Relaxed point defects in LiScO2 (I41/amd)

Each is one defect in a periodic cell, named by the atoms that it adds and removes. Nearby atoms may have rearranged, and its site needn't be the most stable one. Unless it was free, the lattice is the bulk crystal's, which may come from another functional.

One interstitial H atom (HLi4O8Sc4), relaxed in r2SCAN with the lattice free:
17
Lattice="2.133 -2.0525 4.4487 -0.0099 -0.1362 -8.9535 4.2466 3.9792 -17.8419" pbc="T T T"
O 4.229 2.869 -23.423
Sc 4.237 2.879 -21.285
O 4.231 2.924 -19.113
O 4.225 0.835 -16.665
Li 4.21 2.954 -16.631
Sc 4.326 0.903 -14.518
O 4.257 0.905 -12.371
Li 2.171 1 -11.947
O 2.117 0.949 -9.99
Li 4.256 0.988 -10.022
Sc 2.108 0.963 -7.893
Li 2.069 -1.274 -5.941
O 2.111 0.932 -5.59
H 2.108 0.323 -4.817
O 2.12 -0.957 -3.292
Sc 2.018 -1.032 -1.125
O 2.081 -1.007 1.021
